Relaxed structures: Cmc21 Ca3Ti2O7(100) on F-43m AlAs(110)

3 cells of Ca3Ti2O7(100) on 4 of AlAs(110), with [011] along [1-10]; the film is strained by +4.6% and −1.4% in the plane and −1.1% along its normal. The learned potential PET-MAD placed the film on the substrate, for up to three pairs of terminations. DFT then relaxed up to 6 Å on each side of the interface, with the rest of the substrate held and the rest of the film rigid, and the same atoms of each slab alone.

The interface (36 Al, 36 As, 36 Ca, 84 O and 24 Ti atoms), relaxed in r2SCAN+rVV10:
216
Lattice="-8.0146 0 0 -4.0073 -11.3344 0 0 0 50.4" pbc="T T F"
As -10.022 -7.254 7.499
As -6.015 -7.254 7.499
As -6.015 -1.587 7.499
As -2.008 -1.587 7.499
Al -8.018 -6.096 8.179
Al -4.011 -6.096 8.179
Al -8.018 -0.429 8.179
Al -4.011 -0.429 8.179
Al -10.018 -8.486 9.621
Al -6.01 -8.486 9.621
Al -6.01 -2.819 9.621
Al -2.003 -2.819 9.621
As -8.015 -9.909 9.735
As -4.008 -9.909 9.735
As -8.015 -4.242 9.735
As -4.008 -4.242 9.735
As -10.017 -7.112 11.698
As -6.01 -7.112 11.698
Al -8.013 -5.682 11.738
Al -4.006 -5.682 11.738
As -6.01 -1.445 11.698
As -2.003 -1.445 11.698
Al -8.013 -0.015 11.738
Al -4.006 -0.015 11.738
As -8.015 -9.918 13.72
As -4.007 -9.918 13.72
Al -10.018 -8.501 13.72
Al -6.011 -8.501 13.72
As -8.015 -4.25 13.72
As -4.007 -4.25 13.72
Al -6.011 -2.834 13.72
Al -2.004 -2.834 13.72
As -10.018 -7.084 15.724
As -6.011 -7.084 15.724
Al -8.015 -5.667 15.724
Al -4.007 -5.667 15.724
As -6.011 -1.417 15.724
As -2.004 -1.417 15.724
Al -4.007 0 15.724
Al 0 0 15.724
As -8.015 -9.918 17.728
As -4.007 -9.918 17.728
Al -10.018 -8.501 17.728
Al -6.011 -8.501 17.728
As -8.015 -4.25 17.728
As -4.007 -4.25 17.728
Al -6.011 -2.834 17.728
Al -2.004 -2.834 17.728
As -6.012 -6.963 19.628
As -10.018 -7.005 19.654
As -6.012 -1.462 19.73
As -2.002 -1.454 19.718
Al -8.018 -0.032 19.74
Al -4.004 -0.036 19.739
Al -8.022 -5.585 19.811
Al -4 -5.582 19.814
Al -10.006 -8.575 21.489
Al -6.023 -8.451 21.505
As -7.963 -9.892 21.695
As -4.058 -9.858 21.676
Al -1.995 -2.825 21.738
Al -6.022 -2.795 21.801
As -8.018 -4.262 21.98
As -4.005 -4.25 21.988
As -9.999 -7.311 23.491
As -6.048 -1.041 23.453
As -6.026 -7.207 23.56
As -1.971 -1.364 23.65
Al -7.958 -11.209 23.803
Al -4.108 -11.103 23.81
Al -3.966 -6.067 23.805
Al -8.063 -6.019 23.851
O -7.867 -10.515 25.514
O -4.167 -10.272 25.457
Ca -2.112 -4.043 25.493
O -8.167 -5.664 25.637
O -3.868 -5.696 25.573
Ca -10.165 -8.858 25.777
Ca -6.185 -8.68 25.9
Ca -5.999 -4.507 25.857
O -7.615 -2.894 25.962
O -4.198 -2.594 25.98
Ca -6.107 -1.102 26.144
Ca -2.23 -0.774 26.276
O -8.277 -8.32 27.154
O -5.974 -6.737 27.245
O -10.029 -10.495 27.448
O -3.736 -8.324 27.454
Ti -4.166 -6.351 27.481
Ti -8.195 -6.335 27.5
O -1.974 -2.921 27.489
O -8.258 -0.769 27.492
Ti -4.091 -10.254 27.653
Ti -8.184 -10.188 27.72
Ti -8.081 -2.745 27.667
O -6.013 -10.019 27.798
O -10.011 -6.177 27.807
O -4.524 -4.54 27.753
Ti -4.138 -2.689 27.771
O -3.793 -0.713 27.996
O -7.727 -4.586 28.093
O -5.999 -2.377 28.112
Ca -10.092 -8.021 29.446
O -3.825 -10.404 29.497
O -8.379 -9.856 29.516
Ca -6.04 -8.161 29.493
O -7.893 -6.814 29.483
O -4.322 -6.408 29.49
Ca -1.88 -4.416 29.514
Ca -5.947 -4.448 29.596
O -8.347 -2.382 29.632
Ca -1.984 -0.752 29.592
Ca -6.081 -0.647 29.595
O -3.652 -2.953 29.659
O -3.701 -8.316 31.147
O -7.708 -4.537 31.147
O -3.701 -0.759 31.147
O -5.993 -9.932 31.167
O -10 -6.154 31.167
O -5.993 -2.376 31.167
Ti -8.165 -10.236 31.487
Ti -4.16 -10.193 31.451
Ti -4.157 -6.457 31.487
Ti -8.167 -6.415 31.451
Ti -8.165 -2.679 31.487
Ti -4.16 -2.637 31.451
O -10.001 -10.506 31.706
O -8.325 -8.32 31.745
O -5.994 -6.728 31.706
O -4.318 -4.542 31.745
O -1.986 -2.95 31.706
O -0.311 -0.764 31.745
Ca -10.281 -8.428 33.132
Ca -6.273 -4.65 33.132
Ca -2.266 -0.872 33.132
Ca -6.203 -8.528 33.161
Ca -2.196 -4.75 33.161
Ca -6.203 -0.971 33.161
O -4.23 -9.851 33.341
O -8.238 -6.073 33.341
O -4.23 -2.295 33.341
O -7.675 -10.394 33.355
O -3.668 -6.616 33.355
O -7.675 -2.838 33.355
O -9.677 -8.505 35.342
O -5.67 -4.727 35.342
O -1.663 -0.949 35.342
O -6.235 -7.964 35.356
O -2.228 -4.186 35.356
O -6.235 -0.408 35.356
Ca -4.199 -10.416 35.536
Ca -8.206 -6.638 35.536
Ca -4.199 -2.86 35.536
Ca -8.277 -10.316 35.564
Ca -4.27 -6.538 35.564
Ca -8.277 -2.76 35.564
O -6.322 -10.21 36.952
O -3.99 -8.617 36.988
O -2.315 -6.431 36.952
O -7.997 -4.839 36.988
O -6.322 -2.653 36.952
O -3.99 -1.061 36.988
Ti -10.171 -8.346 37.208
Ti -6.164 -8.303 37.245
Ti -6.163 -4.568 37.208
Ti -2.157 -4.524 37.245
Ti -2.156 -0.789 37.208
Ti -6.164 -0.746 37.245
O -9.709 -10.204 37.548
O -7.994 -8.04 37.532
O -5.701 -6.426 37.548
O -3.987 -4.262 37.532
O -1.694 -2.648 37.548
O -7.994 -0.484 37.532
Ca -7.951 -10.053 39.117
Ca -3.993 -10.066 39.119
O -5.825 -8.678 39.131
O -10.384 -8.082 39.135
Ca -8 -6.288 39.119
Ca -3.944 -6.275 39.117
O -1.818 -4.899 39.131
O -6.377 -4.304 39.135
Ca -7.951 -2.497 39.117
Ca -3.993 -2.51 39.119
O -5.825 -1.121 39.131
O -2.37 -0.526 39.135
O -9.656 -10.197 40.729
O -5.649 -6.419 40.729
O -1.642 -2.641 40.729
O -7.986 -8 40.764
O -3.979 -4.222 40.764
O -7.986 -0.444 40.764
Ti -10.186 -8.359 41.084
Ti -6.159 -8.316 41.056
Ti -6.179 -4.581 41.084
Ti -2.151 -4.538 41.056
Ti -6.159 -0.76 41.056
Ti -2.171 -0.803 41.084
O -6.358 -10.21 41.336
O -4 -8.655 41.315
O -2.351 -6.432 41.336
O -8.007 -4.877 41.315
O -6.359 -2.654 41.336
O -4 -1.099 41.315
Ca -8.343 -10.301 42.636
Ca -4.335 -6.523 42.636
Ca -8.343 -2.745 42.636
Ca -4.2 -10.492 42.697
Ca -8.208 -6.713 42.697
Ca -4.2 -2.935 42.697
O -9.654 -8.487 42.895
O -6.21 -7.936 42.892
O -5.646 -4.709 42.895
O -2.202 -4.157 42.892
O -1.639 -0.931 42.895
O -6.21 -0.379 42.892

The strained slab of Cmc21 Ca3Ti2O7(100) alone (36 Ca, 84 O and 24 Ti atoms), relaxed in r2SCAN+rVV10:
144
Lattice="-8.0146 0 0 -4.0073 -11.3344 0 0 0 30.24" pbc="T T F"
O -7.642 -10.368 6.574
O -4.213 -9.808 6.576
O -3.634 -6.59 6.574
O -8.22 -6.03 6.576
O -7.64 -2.812 6.574
O -4.211 -2.252 6.576
Ca -6.198 -8.598 6.768
Ca -10.352 -8.413 6.828
Ca -2.19 -4.82 6.768
Ca -6.345 -4.636 6.828
Ca -6.196 -1.042 6.768
Ca -2.337 -0.857 6.828
O -8.383 -8.314 8.13
O -6.008 -6.771 8.15
O -4.376 -4.536 8.13
O -0.368 -0.758 8.13
O -10.015 -10.549 8.15
O -2 -2.992 8.15
Ti -8.181 -10.24 8.384
Ti -4.154 -10.202 8.412
Ti -4.173 -6.462 8.384
Ti -8.162 -6.424 8.413
Ti -8.18 -2.684 8.384
Ti -4.154 -2.646 8.413
O -5.981 -9.873 8.713
O -3.642 -8.3 8.742
O -9.988 -6.094 8.714
O -7.65 -4.522 8.742
O -5.98 -2.316 8.714
O -3.643 -0.743 8.742
O -3.817 -10.56 10.332
O -8.383 -9.962 10.326
Ca -5.978 -8.157 10.349
Ca -9.948 -8.144 10.349
O -7.824 -6.782 10.332
O -4.376 -6.184 10.326
Ca -5.941 -4.366 10.349
Ca -1.97 -4.378 10.349
O -3.816 -3.004 10.332
O -8.382 -2.405 10.326
Ca -5.979 -0.601 10.349
Ca -1.934 -0.588 10.349
O -5.99 -9.922 11.938
O -3.698 -8.305 11.919
O -9.998 -6.144 11.938
O -7.706 -4.527 11.919
O -5.99 -2.366 11.938
O -3.698 -0.749 11.919
Ti -4.157 -10.183 12.223
Ti -8.165 -6.405 12.223
Ti -4.157 -2.627 12.223
Ti -8.162 -10.225 12.259
Ti -4.155 -6.447 12.259
Ti -8.162 -2.669 12.259
O -9.999 -10.496 12.478
O -8.323 -8.31 12.516
O -5.991 -6.718 12.478
O -4.316 -4.532 12.516
O -1.984 -2.94 12.478
O -0.308 -0.754 12.516
Ca -6.2 -8.517 13.933
Ca -10.278 -8.418 13.904
Ca -2.193 -4.739 13.933
Ca -6.271 -4.64 13.904
Ca -6.2 -0.961 13.933
Ca -2.264 -0.862 13.904
O -7.673 -10.384 14.127
O -4.228 -9.841 14.112
O -3.666 -6.606 14.127
O -8.235 -6.063 14.112
O -7.673 -2.828 14.127
O -4.228 -2.284 14.112
O -9.675 -8.495 16.113
O -6.233 -7.954 16.127
O -5.667 -4.717 16.113
O -2.226 -4.176 16.127
O -1.66 -0.939 16.113
O -6.233 -0.397 16.127
Ca -4.197 -10.406 16.307
Ca -8.275 -10.306 16.335
Ca -8.204 -6.628 16.307
Ca -4.267 -6.528 16.335
Ca -8.275 -2.75 16.335
Ca -4.197 -2.85 16.307
O -6.32 -10.199 17.724
O -2.313 -6.421 17.724
O -6.32 -2.643 17.724
O -3.987 -8.607 17.759
O -7.995 -4.829 17.759
O -3.987 -1.051 17.759
Ti -10.168 -8.335 17.98
Ti -6.161 -8.292 18.016
Ti -6.161 -4.557 17.98
Ti -2.154 -4.514 18.016
Ti -2.154 -0.779 17.98
Ti -6.162 -0.736 18.016
O -9.706 -10.194 18.319
O -7.992 -8.03 18.303
O -5.699 -6.416 18.319
O -3.984 -4.252 18.303
O -1.691 -2.638 18.319
O -7.992 -0.474 18.303
Ca -3.99 -10.056 19.891
Ca -7.949 -10.043 19.888
O -5.823 -8.667 19.902
O -10.382 -8.072 19.907
Ca -7.998 -6.278 19.891
Ca -3.941 -6.265 19.888
O -1.815 -4.889 19.902
O -6.374 -4.294 19.907
Ca -7.949 -2.486 19.888
Ca -3.99 -2.5 19.891
O -5.823 -1.111 19.902
O -2.367 -0.516 19.907
O -9.654 -10.187 21.5
O -7.984 -7.989 21.535
O -5.646 -6.409 21.5
O -3.976 -4.211 21.535
O -1.639 -2.63 21.5
O -7.984 -0.433 21.535
Ti -6.156 -8.306 21.827
Ti -2.149 -4.528 21.827
Ti -6.156 -0.75 21.827
Ti -10.184 -8.349 21.855
Ti -6.176 -4.571 21.855
Ti -2.169 -0.792 21.855
O -6.356 -10.2 22.107
O -3.998 -8.645 22.086
O -2.349 -6.422 22.107
O -8.005 -4.867 22.086
O -6.356 -2.644 22.107
O -3.998 -1.089 22.086
Ca -8.34 -10.29 23.408
Ca -4.333 -6.512 23.408
Ca -8.34 -2.734 23.408
Ca -4.198 -10.481 23.468
Ca -8.205 -6.703 23.468
Ca -4.198 -2.925 23.468
O -9.651 -8.476 23.666
O -6.207 -7.925 23.663
O -5.644 -4.698 23.666
O -2.2 -4.147 23.663
O -1.637 -0.92 23.666
O -6.207 -0.369 23.663
